Relaxed structures from a DFT study of interstitial H near the interface of pseudomorphic Si0.75Ge0.25 on Si(001)

They can include metastable forms and reference structures, such as a clean host or a free molecule. Learned potentials proposed many of the starting structures, and made any amorphous part.

A periodic cell (Ge30HSi210, charge -1), relaxed in r2SCAN:
241
Lattice="12.174 0 0 0 12.174 0 0 0 32.9198" pbc="T T T"
Si 7.92 0.595 0.685
Si 11.568 1.851 0.691
Si 3.043 3.028 0.708
Si 6.684 4.282 0.688
Ge 10.347 5.471 0.712
Si 1.831 6.678 0.703
Si 5.474 7.92 0.703
Ge 9.125 9.131 0.71
Ge 0.633 10.305 0.687
Si 4.277 11.559 0.708
Ge 0.02 0.02 2.081
Si 3.669 1.208 2.071
Ge 7.316 2.438 2.08
Si 10.973 3.629 2.101
Si 2.411 4.845 2.055
Si 6.11 6.103 2.053
Si 9.754 7.305 2.116
Si 1.232 8.471 2.098
Si 4.861 9.732 2.081
Si 8.479 10.973 2.083
Ge 4.254 5.488 3.433
Si 7.917 6.703 3.434
Si 1.878 0.597 3.454
Si 5.476 1.789 3.457
Si 9.17 3.022 3.473
Si 0.61 4.269 3.452
Si 11.586 7.888 3.471
Si 3.043 9.12 3.453
Si 6.677 10.344 3.454
Ge 10.316 11.559 3.49
Ge 1.229 2.422 4.848
Ge 8.54 4.871 4.848
Si 3.618 7.309 4.834
Si 7.302 8.509 4.786
Si 10.98 9.702 4.827
Si 2.469 10.953 4.808
Si 6.095 12.165 4.83
Si 9.731 1.233 4.884
Ge 4.876 3.617 4.868
Si 0.011 6.071 4.851
Si 7.896 0.627 6.21
Si 11.561 1.808 6.243
Si 10.392 5.457 6.245
Si 1.83 6.674 6.22
Ge 5.486 7.873 6.197
Ge 9.141 9.074 6.197
Ge 0.629 10.356 6.218
Si 4.263 11.588 6.177
Si 3.038 3.039 6.274
Si 6.715 4.241 6.252
Si 0.008 0.018 7.633
Si 3.651 1.193 7.585
Si 7.313 2.425 7.607
Si 10.995 3.629 7.601
Si 2.437 4.87 7.617
Si 6.088 6.042 7.615
Si 9.73 7.242 7.612
Si 1.217 8.488 7.58
Ge 4.886 9.771 7.594
Ge 8.542 10.967 7.614
Si 5.474 1.808 8.937
Si 9.168 2.998 8.948
Si 1.839 0.624 8.981
Si 0.623 4.26 8.994
Si 4.271 5.445 8.98
Si 7.908 6.643 8.963
Ge 11.561 7.908 8.998
Ge 3.013 9.136 9
Si 6.713 10.338 8.999
Si 10.386 11.565 9.016
Si 4.834 3.587 10.308
Si 8.562 4.817 10.274
Ge 6.121 0.012 10.368
Si 9.743 1.201 10.358
Si 1.263 2.45 10.354
Si 0.027 6.07 10.381
Ge 3.659 7.257 10.411
Ge 7.324 8.488 10.378
Si 10.961 9.753 10.406
Si 2.38 10.985 10.371
Si 6.807 3.929 11.476
Ge 11.598 1.795 11.739
Ge 10.323 5.502 11.739
Si 7.966 0.587 11.774
Si 3.047 3.069 11.762
Si 1.802 6.684 11.793
Si 5.474 7.948 11.791
Si 9.148 9.147 11.774
Si 0.61 10.347 11.768
Ge 4.212 11.612 11.758
H 6.401 5.153 12.468
Si 7.347 2.384 13.13
Si 2.442 4.882 13.148
Si 9.696 7.333 13.14
Si 1.233 8.535 13.13
Si 3.602 1.265 13.151
Ge 10.963 3.656 13.174
Ge 4.865 9.763 13.193
Si 8.54 10.949 13.154
Si 0.012 12.139 13.161
Si 5.976 6.392 13.434
Si 1.823 0.59 14.52
Ge 5.469 1.854 14.524
Si 9.092 3.092 14.532
Si 0.646 4.272 14.526
Ge 11.546 7.957 14.515
Si 10.353 11.565 14.518
Si 4.187 5.512 14.606
Si 7.94 6.772 14.603
Si 3.01 9.124 14.559
Si 6.731 10.381 14.556
Si 6.083 0.003 15.923
Ge 9.713 1.237 15.907
Ge 1.226 2.432 15.921
Si 4.869 3.695 15.932
Si 8.505 4.897 15.913
Ge 0.011 6.086 15.936
Si 7.319 8.579 15.947
Si 10.941 9.785 15.931
Si 2.423 10.96 15.908
Si 3.618 7.336 15.956
Si 7.877 0.618 17.306
Si 11.55 1.847 17.316
Si 3.069 3.068 17.307
Si 6.691 4.295 17.287
Si 10.318 5.483 17.3
Si 1.829 6.731 17.345
Si 5.476 7.941 17.279
Si 9.136 9.17 17.314
Si 0.6 10.376 17.285
Si 4.249 11.572 17.272
Si 3.655 1.227 18.648
Si 7.293 2.46 18.649
Si 4.86 9.757 18.65
Si 12.166 0.018 18.657
Si 10.942 3.671 18.665
Si 2.435 4.885 18.669
Si 6.08 6.117 18.652
Si 9.733 7.324 18.653
Si 1.197 8.559 18.669
Si 8.514 10.984 18.674
Si 1.824 0.628 20.008
Si 5.475 1.842 20.014
Si 9.118 3.058 20.019
Si 0.602 4.279 20.016
Si 4.262 5.499 20.019
Si 7.906 6.718 20.014
Si 11.551 7.934 20.021
Si 3.036 9.155 20.016
Si 6.684 10.363 20.018
Si 10.342 11.588 20.023
Si 6.083 0.017 21.375
Si 9.734 1.237 21.383
Si 1.212 2.451 21.374
Si 4.866 3.668 21.374
Si 8.514 4.888 21.372
Si 12.169 6.106 21.376
Si 3.645 7.324 21.373
Si 7.295 8.538 21.377
Si 10.943 9.757 21.381
Si 2.429 10.978 21.376
Si 7.909 0.62 22.738
Si 11.563 1.843 22.738
Si 3.039 3.059 22.733
Si 6.692 4.274 22.734
Si 10.343 5.493 22.733
Si 1.821 6.712 22.735
Si 5.471 7.927 22.735
Si 9.12 9.146 22.74
Si 0.602 10.364 22.734
Si 4.256 11.583 22.735
Si 12.168 0.013 24.094
Si 3.647 1.233 24.094
Si 7.301 2.446 24.094
Si 10.954 3.668 24.094
Si 2.43 4.883 24.092
Si 6.082 6.099 24.094
Si 9.734 7.316 24.093
Si 1.212 8.536 24.093
Si 4.865 9.754 24.093
Si 8.515 10.969 24.101
Si 1.822 0.621 25.452
Si 5.475 1.836 25.452
Si 9.128 3.052 25.453
Si 0.606 4.274 25.453
Si 4.257 5.487 25.452
Si 7.91 6.703 25.453
Si 11.561 7.923 25.452
Si 3.04 9.143 25.451
Si 6.69 10.357 25.456
Si 10.345 11.576 25.455
Si 6.081 0.008 26.814
Si 9.737 1.227 26.816
Si 1.215 2.447 26.814
Si 4.867 3.66 26.811
Si 8.517 4.874 26.813
Si 12.171 6.097 26.815
Si 3.649 7.314 26.808
Si 7.303 8.528 26.811
Si 10.955 9.748 26.813
Si 2.432 10.968 26.811
Si 7.909 0.614 28.172
Si 11.566 1.835 28.175
Si 3.045 3.05 28.172
Si 6.692 4.262 28.172
Si 10.344 5.479 28.171
Si 1.826 6.704 28.171
Si 5.477 7.915 28.166
Si 9.13 9.137 28.172
Si 0.61 10.355 28.171
Si 4.257 11.572 28.174
Si 0.005 0.005 29.529
Si 3.652 1.225 29.535
Si 7.299 2.435 29.535
Si 10.956 3.656 29.538
Si 2.437 4.877 29.528
Si 6.079 6.087 29.529
Si 9.734 7.304 29.526
Si 1.221 8.529 29.53
Si 4.872 9.739 29.523
Si 8.522 10.963 29.532
Si 1.829 0.61 30.893
Si 5.477 1.827 30.901
Si 9.126 3.04 30.893
Si 0.617 4.264 30.889
Si 4.258 5.48 30.898
Si 7.904 6.696 30.883
Si 11.565 7.908 30.877
Si 3.056 9.126 30.889
Si 6.694 10.349 30.886
Si 10.353 11.573 30.885
Si 8.497 4.866 32.237
Si 0.02 6.095 32.243
Si 7.278 8.514 32.24
Si 10.956 9.734 32.219
Si 2.476 10.96 32.239
Si 9.745 1.218 32.258
Si 1.222 2.437 32.254
Si 4.86 3.652 32.262
Si 3.652 7.303 32.265
Si 6.092 12.169 32.255

A periodic cell (Ge30HSi210, net moment 1 μB), relaxed in r2SCAN:
241
Lattice="12.174 0 0 0 12.174 0 0 0 32.9198" pbc="T T T"
Si 7.919 0.596 0.686
Si 11.567 1.851 0.69
Si 3.041 3.029 0.708
Si 6.683 4.283 0.688
Ge 10.346 5.472 0.712
Si 1.831 6.679 0.703
Si 5.473 7.921 0.703
Ge 9.125 9.131 0.71
Ge 0.632 10.306 0.686
Si 4.275 11.56 0.709
Ge 0.018 0.021 2.081
Si 3.668 1.209 2.072
Ge 7.314 2.44 2.08
Si 10.972 3.63 2.101
Si 2.41 4.846 2.056
Si 6.109 6.104 2.053
Si 9.754 7.306 2.115
Si 1.231 8.473 2.098
Si 4.861 9.732 2.081
Si 8.478 10.973 2.083
Ge 4.253 5.489 3.433
Si 7.916 6.704 3.434
Si 1.875 0.598 3.454
Si 5.475 1.79 3.456
Si 9.168 3.023 3.472
Si 0.608 4.269 3.453
Si 11.585 7.889 3.471
Si 3.042 9.121 3.453
Si 6.676 10.344 3.454
Ge 10.314 11.559 3.489
Ge 1.227 2.424 4.849
Ge 8.539 4.872 4.847
Si 3.616 7.309 4.834
Si 7.3 8.51 4.786
Si 10.979 9.703 4.826
Si 2.467 10.954 4.808
Si 6.093 12.165 4.83
Si 9.729 1.234 4.884
Ge 4.874 3.618 4.869
Si 0.01 6.072 4.851
Si 7.895 0.627 6.211
Si 11.558 1.808 6.243
Si 10.39 5.457 6.244
Si 1.828 6.675 6.22
Ge 5.484 7.874 6.197
Ge 9.14 9.074 6.197
Ge 0.627 10.356 6.218
Si 4.261 11.587 6.177
Si 3.037 3.039 6.275
Si 6.714 4.241 6.252
Si 0.006 0.018 7.633
Si 3.649 1.191 7.585
Si 7.312 2.425 7.605
Si 10.993 3.631 7.602
Si 2.436 4.87 7.618
Si 6.087 6.043 7.612
Si 9.728 7.243 7.613
Si 1.215 8.489 7.581
Ge 4.885 9.771 7.593
Ge 8.541 10.966 7.612
Si 5.471 1.806 8.933
Si 9.168 2.997 8.947
Si 1.837 0.623 8.981
Si 0.621 4.261 8.995
Si 4.271 5.444 8.979
Si 7.905 6.642 8.964
Ge 11.559 7.908 8.998
Ge 3.012 9.136 9
Si 6.712 10.338 8.997
Si 10.384 11.564 9.015
Si 4.832 3.585 10.307
Si 8.559 4.815 10.277
Ge 6.119 0.011 10.368
Si 9.743 1.2 10.358
Si 1.26 2.45 10.354
Si 0.025 6.07 10.382
Ge 3.658 7.258 10.411
Ge 7.323 8.49 10.378
Si 10.96 9.753 10.406
Si 2.379 10.984 10.371
Si 6.801 3.924 11.481
Ge 11.596 1.793 11.739
Ge 10.322 5.498 11.74
Si 7.967 0.582 11.774
Si 3.045 3.068 11.761
Si 1.801 6.684 11.793
Si 5.472 7.952 11.79
Si 9.147 9.144 11.775
Si 0.608 10.346 11.768
Ge 4.211 11.613 11.757
H 6.401 5.154 12.469
Si 3.603 1.264 13.15
Si 7.348 2.381 13.13
Si 2.444 4.882 13.147
Si 9.697 7.331 13.14
Si 1.233 8.535 13.13
Ge 10.964 3.654 13.174
Ge 4.862 9.767 13.193
Si 8.54 10.945 13.154
Si 0.011 12.138 13.162
Si 5.981 6.396 13.427
Si 1.823 0.589 14.521
Ge 5.469 1.851 14.523
Si 9.094 3.089 14.531
Si 0.647 4.27 14.525
Ge 11.547 7.955 14.515
Si 10.353 11.564 14.519
Si 4.191 5.513 14.604
Si 7.941 6.771 14.604
Si 3.009 9.124 14.56
Si 6.73 10.378 14.556
Si 6.083 0.001 15.925
Ge 9.714 1.235 15.908
Ge 1.227 2.431 15.921
Si 4.872 3.695 15.931
Si 8.505 4.896 15.915
Ge 0.013 6.085 15.934
Si 10.942 9.785 15.931
Si 2.425 10.96 15.908
Si 3.618 7.335 15.956
Si 7.32 8.579 15.951
Si 7.878 0.617 17.307
Si 11.551 1.846 17.315
Si 3.071 3.067 17.305
Si 6.692 4.293 17.289
Si 10.319 5.481 17.299
Si 1.83 6.729 17.343
Si 5.477 7.94 17.281
Si 9.137 9.172 17.314
Si 0.601 10.375 17.284
Si 4.25 11.572 17.273
Si 3.657 1.227 18.648
Si 7.294 2.459 18.65
Si 12.167 0.017 18.658
Si 10.943 3.67 18.665
Si 2.438 4.884 18.668
Si 6.082 6.116 18.651
Si 9.734 7.324 18.652
Si 1.2 8.558 18.668
Si 4.862 9.757 18.65
Si 8.516 10.984 18.675
Si 1.825 0.627 20.009
Si 5.476 1.841 20.015
Si 9.119 3.057 20.019
Si 0.603 4.278 20.016
Si 4.263 5.497 20.019
Si 7.908 6.718 20.013
Si 11.553 7.933 20.02
Si 3.038 9.154 20.016
Si 6.686 10.363 20.018
Si 10.344 11.588 20.025
Si 6.084 0.016 21.377
Si 9.735 1.237 21.383
Si 1.213 2.45 21.373
Si 4.867 3.667 21.375
Si 8.515 4.888 21.373
Si 12.171 6.105 21.375
Si 3.647 7.323 21.374
Si 7.297 8.538 21.378
Si 10.945 9.756 21.381
Si 2.431 10.978 21.376
Si 7.91 0.62 22.738
Si 11.564 1.843 22.737
Si 3.039 3.059 22.733
Si 6.693 4.274 22.735
Si 10.344 5.492 22.732
Si 1.823 6.711 22.734
Si 5.473 7.927 22.735
Si 9.122 9.145 22.74
Si 0.604 10.363 22.733
Si 4.258 11.583 22.735
Si 12.17 0.014 24.095
Si 3.648 1.233 24.094
Si 7.302 2.446 24.095
Si 10.955 3.667 24.095
Si 2.431 4.884 24.093
Si 6.083 6.099 24.094
Si 9.736 7.316 24.093
Si 1.213 8.536 24.093
Si 4.866 9.754 24.093
Si 8.517 10.969 24.1
Si 1.823 0.622 25.453
Si 5.476 1.836 25.452
Si 9.129 3.052 25.453
Si 0.607 4.274 25.454
Si 4.258 5.488 25.452
Si 7.912 6.703 25.453
Si 11.562 7.923 25.452
Si 3.041 9.143 25.451
Si 6.691 10.357 25.456
Si 10.346 11.576 25.456
Si 6.082 0.009 26.813
Si 9.738 1.227 26.817
Si 1.216 2.447 26.814
Si 4.868 3.66 26.811
Si 8.518 4.875 26.813
Si 12.172 6.098 26.815
Si 3.65 7.314 26.808
Si 7.304 8.529 26.811
Si 10.956 9.748 26.813
Si 2.433 10.969 26.811
Si 7.909 0.614 28.172
Si 11.566 1.835 28.175
Si 3.045 3.051 28.172
Si 6.692 4.263 28.173
Si 10.345 5.48 28.171
Si 1.827 6.705 28.17
Si 5.478 7.915 28.166
Si 9.13 9.137 28.172
Si 0.611 10.355 28.17
Si 4.258 11.573 28.174
Si 0.005 0.006 29.529
Si 3.652 1.226 29.535
Si 7.299 2.436 29.535
Si 10.956 3.658 29.538
Si 2.437 4.878 29.529
Si 6.079 6.088 29.528
Si 9.734 7.305 29.526
Si 1.222 8.53 29.53
Si 4.873 9.74 29.523
Si 8.522 10.963 29.532
Si 1.829 0.611 30.894
Si 5.476 1.828 30.902
Si 9.126 3.041 30.893
Si 0.617 4.265 30.89
Si 4.258 5.481 30.897
Si 7.904 6.697 30.883
Si 11.565 7.909 30.877
Si 3.056 9.127 30.888
Si 6.694 10.35 30.887
Si 10.353 11.574 30.885
Si 8.497 4.867 32.238
Si 0.019 6.096 32.243
Si 7.278 8.515 32.24
Si 10.956 9.735 32.219
Si 2.475 10.96 32.238
Si 9.745 1.219 32.258
Si 1.222 2.438 32.254
Si 4.859 3.654 32.263
Si 3.652 7.304 32.264
Si 6.091 12.17 32.256

A periodic cell (Ge30HSi210, charge +1), relaxed in r2SCAN:
241
Lattice="12.174 0 0 0 12.174 0 0 0 32.9198" pbc="T T T"
Si 7.918 0.6 0.685
Si 11.566 1.855 0.691
Si 3.041 3.034 0.708
Si 6.683 4.288 0.687
Ge 10.346 5.476 0.712
Si 1.832 6.687 0.706
Si 5.473 7.927 0.704
Ge 9.124 9.136 0.712
Ge 0.631 10.31 0.689
Si 4.272 11.567 0.712
Ge 0.017 0.027 2.083
Si 3.663 1.218 2.076
Ge 7.315 2.445 2.077
Si 10.973 3.635 2.101
Si 2.412 4.854 2.056
Si 6.111 6.11 2.051
Si 9.755 7.311 2.115
Si 1.234 8.483 2.104
Si 4.862 9.741 2.083
Si 8.477 10.98 2.084
Ge 4.255 5.499 3.431
Si 7.916 6.712 3.432
Si 1.868 0.613 3.461
Si 5.476 1.798 3.453
Si 9.167 3.031 3.47
Si 0.609 4.279 3.451
Si 11.585 7.897 3.47
Si 3.045 9.139 3.459
Si 6.676 10.356 3.456
Ge 10.312 11.571 3.49
Si 6.094 0.006 4.833
Ge 8.539 4.88 4.845
Si 0.012 6.08 4.848
Si 3.619 7.322 4.831
Si 7.301 8.519 4.784
Si 10.98 9.714 4.821
Si 2.474 10.978 4.817
Si 9.726 1.246 4.885
Ge 1.218 2.441 4.857
Ge 4.88 3.628 4.863
Si 7.893 0.643 6.216
Si 10.389 5.467 6.241
Si 1.832 6.685 6.213
Ge 5.486 7.887 6.195
Ge 9.141 9.086 6.192
Ge 0.628 10.372 6.211
Si 4.268 11.618 6.194
Si 11.543 1.835 6.254
Si 3.044 3.048 6.267
Si 6.715 4.254 6.252
Si 0.014 0.04 7.621
Si 3.664 1.229 7.611
Si 7.309 2.442 7.612
Si 10.964 3.654 7.628
Si 2.449 4.878 7.603
Si 6.086 6.055 7.611
Si 9.731 7.254 7.603
Si 1.223 8.504 7.567
Ge 4.889 9.787 7.589
Ge 8.544 10.978 7.604
Si 1.841 0.634 8.98
Si 5.484 1.856 8.973
Si 9.131 3.033 8.989
Si 0.638 4.256 8.971
Si 4.273 5.446 8.978
Si 7.912 6.653 8.955
Ge 11.567 7.92 8.979
Ge 3.014 9.148 8.99
Si 6.714 10.36 8.991
Si 10.387 11.599 8.993
Si 8.481 4.851 10.338
Si 0.073 6.076 10.337
Ge 6.121 0.028 10.369
Si 9.736 1.217 10.362
Si 1.26 2.455 10.351
Si 4.87 3.646 10.373
Ge 3.672 7.272 10.393
Ge 7.314 8.497 10.358
Si 10.989 9.791 10.364
Si 2.39 10.991 10.362
Ge 11.593 1.8 11.737
Si 6.693 4.245 11.75
Ge 10.372 5.457 11.665
Si 9.145 9.234 11.706
Si 7.952 0.629 11.779
Si 3.049 3.053 11.754
Si 1.825 6.675 11.782
Si 5.501 7.889 11.791
Si 0.62 10.356 11.759
Ge 4.226 11.587 11.754
Si 10.022 7.447 12.895
Si 3.61 1.241 13.146
Si 7.311 2.444 13.127
Si 2.425 4.855 13.141
Si 6.015 6.036 13.136
Si 1.281 8.541 13.107
Ge 10.955 3.653 13.183
Ge 4.883 9.724 13.176
Si 8.538 10.982 13.159
Si 0.016 12.142 13.158
H 8.797 6.979 13.791
Si 1.829 0.575 14.518
Ge 5.469 1.825 14.528
Si 9.081 3.063 14.529
Si 0.64 4.247 14.525
Si 4.215 5.46 14.544
Ge 11.63 7.971 14.542
Si 6.728 10.365 14.54
Si 10.361 11.567 14.515
Si 3.038 9.116 14.556
Si 7.6 6.596 14.76
Ge 9.715 1.222 15.915
Ge 1.224 2.41 15.923
Si 4.857 3.667 15.929
Ge 0.014 6.054 15.934
Si 3.64 7.295 15.913
Si 10.937 9.786 15.928
Si 2.427 10.944 15.904
Si 6.08 12.151 15.927
Si 8.5 4.819 15.975
Si 7.271 8.57 15.963
Si 7.875 0.592 17.306
Si 11.552 1.827 17.319
Si 3.063 3.047 17.309
Si 6.66 4.246 17.321
Si 10.323 5.472 17.313
Si 1.85 6.701 17.318
Si 5.443 7.917 17.303
Si 9.134 9.126 17.294
Si 0.603 10.358 17.283
Si 4.245 11.554 17.276
Si 3.653 1.207 18.651
Si 7.286 2.419 18.671
Si 10.944 3.649 18.669
Si 2.437 4.866 18.668
Si 6.076 6.092 18.662
Si 9.732 7.305 18.663
Si 1.211 8.532 18.652
Si 4.846 9.745 18.663
Si 8.509 10.949 18.659
Si 12.166 12.171 18.66
Si 1.822 0.609 20.013
Si 5.465 1.815 20.029
Si 9.117 3.038 20.022
Si 0.603 4.263 20.02
Si 4.256 5.479 20.029
Si 7.903 6.698 20.02
Si 11.563 7.913 20.015
Si 3.028 9.135 20.024
Si 6.683 10.34 20.017
Si 10.339 11.559 20.016
Si 9.731 1.211 21.378
Si 1.212 2.433 21.375
Si 4.863 3.649 21.382
Si 8.512 4.868 21.378
Si 12.169 6.088 21.378
Si 3.643 7.307 21.381
Si 7.294 8.52 21.382
Si 10.949 9.736 21.378
Si 2.426 10.962 21.382
Si 6.081 12.165 21.383
Si 7.908 0.603 22.739
Si 11.559 1.824 22.734
Si 3.035 3.044 22.737
Si 6.69 4.258 22.74
Si 10.341 5.478 22.734
Si 1.819 6.697 22.74
Si 5.47 7.912 22.74
Si 9.124 9.128 22.738
Si 0.6 10.349 22.738
Si 4.254 11.563 22.741
Si 12.167 0.001 24.098
Si 3.647 1.218 24.096
Si 7.301 2.431 24.097
Si 10.952 3.651 24.094
Si 2.428 4.87 24.097
Si 6.081 6.085 24.098
Si 9.734 7.302 24.096
Si 1.211 8.524 24.098
Si 4.864 9.738 24.099
Si 8.518 10.954 24.1
Si 1.821 0.61 25.455
Si 5.474 1.825 25.454
Si 9.127 3.041 25.455
Si 0.603 4.261 25.455
Si 4.255 5.477 25.455
Si 7.909 6.693 25.455
Si 11.559 7.913 25.456
Si 3.038 9.131 25.456
Si 6.691 10.346 25.457
Si 10.344 11.566 25.459
Si 6.082 -0.001 26.815
Si 9.736 1.219 26.819
Si 1.215 2.437 26.816
Si 4.867 3.651 26.813
Si 8.517 4.865 26.815
Si 12.169 6.087 26.816
Si 3.648 7.305 26.811
Si 7.304 8.52 26.814
Si 10.954 9.739 26.817
Si 2.432 10.959 26.814
Si 7.907 0.609 28.174
Si 11.565 1.829 28.177
Si 3.043 3.045 28.173
Si 6.69 4.257 28.174
Si 10.343 5.474 28.173
Si 1.824 6.698 28.172
Si 5.476 7.91 28.168
Si 9.128 9.132 28.175
Si 0.609 10.349 28.172
Si 4.257 11.567 28.175
Si 0.004 0.002 29.531
Si 3.652 1.221 29.536
Si 7.298 2.432 29.536
Si 10.956 3.654 29.541
Si 2.436 4.873 29.531
Si 6.079 6.084 29.53
Si 9.733 7.301 29.529
Si 1.221 8.525 29.532
Si 4.872 9.736 29.525
Si 8.52 10.96 29.534
Si 1.828 0.61 30.895
Si 5.474 1.828 30.902
Si 9.125 3.04 30.894
Si 0.616 4.265 30.893
Si 4.256 5.481 30.899
Si 7.903 6.697 30.885
Si 11.564 7.908 30.879
Si 3.054 9.126 30.89
Si 6.691 10.35 30.889
Si 10.352 11.573 30.887
Si 8.498 4.868 32.238
Si 0.021 6.098 32.246
Si 7.278 8.517 32.242
Si 10.955 9.736 32.221
Si 2.474 10.961 32.24
Si 9.745 1.219 32.258
Si 1.222 2.439 32.254
Si 4.859 3.655 32.263
Si 3.652 7.306 32.265
Si 6.088 12.172 32.258
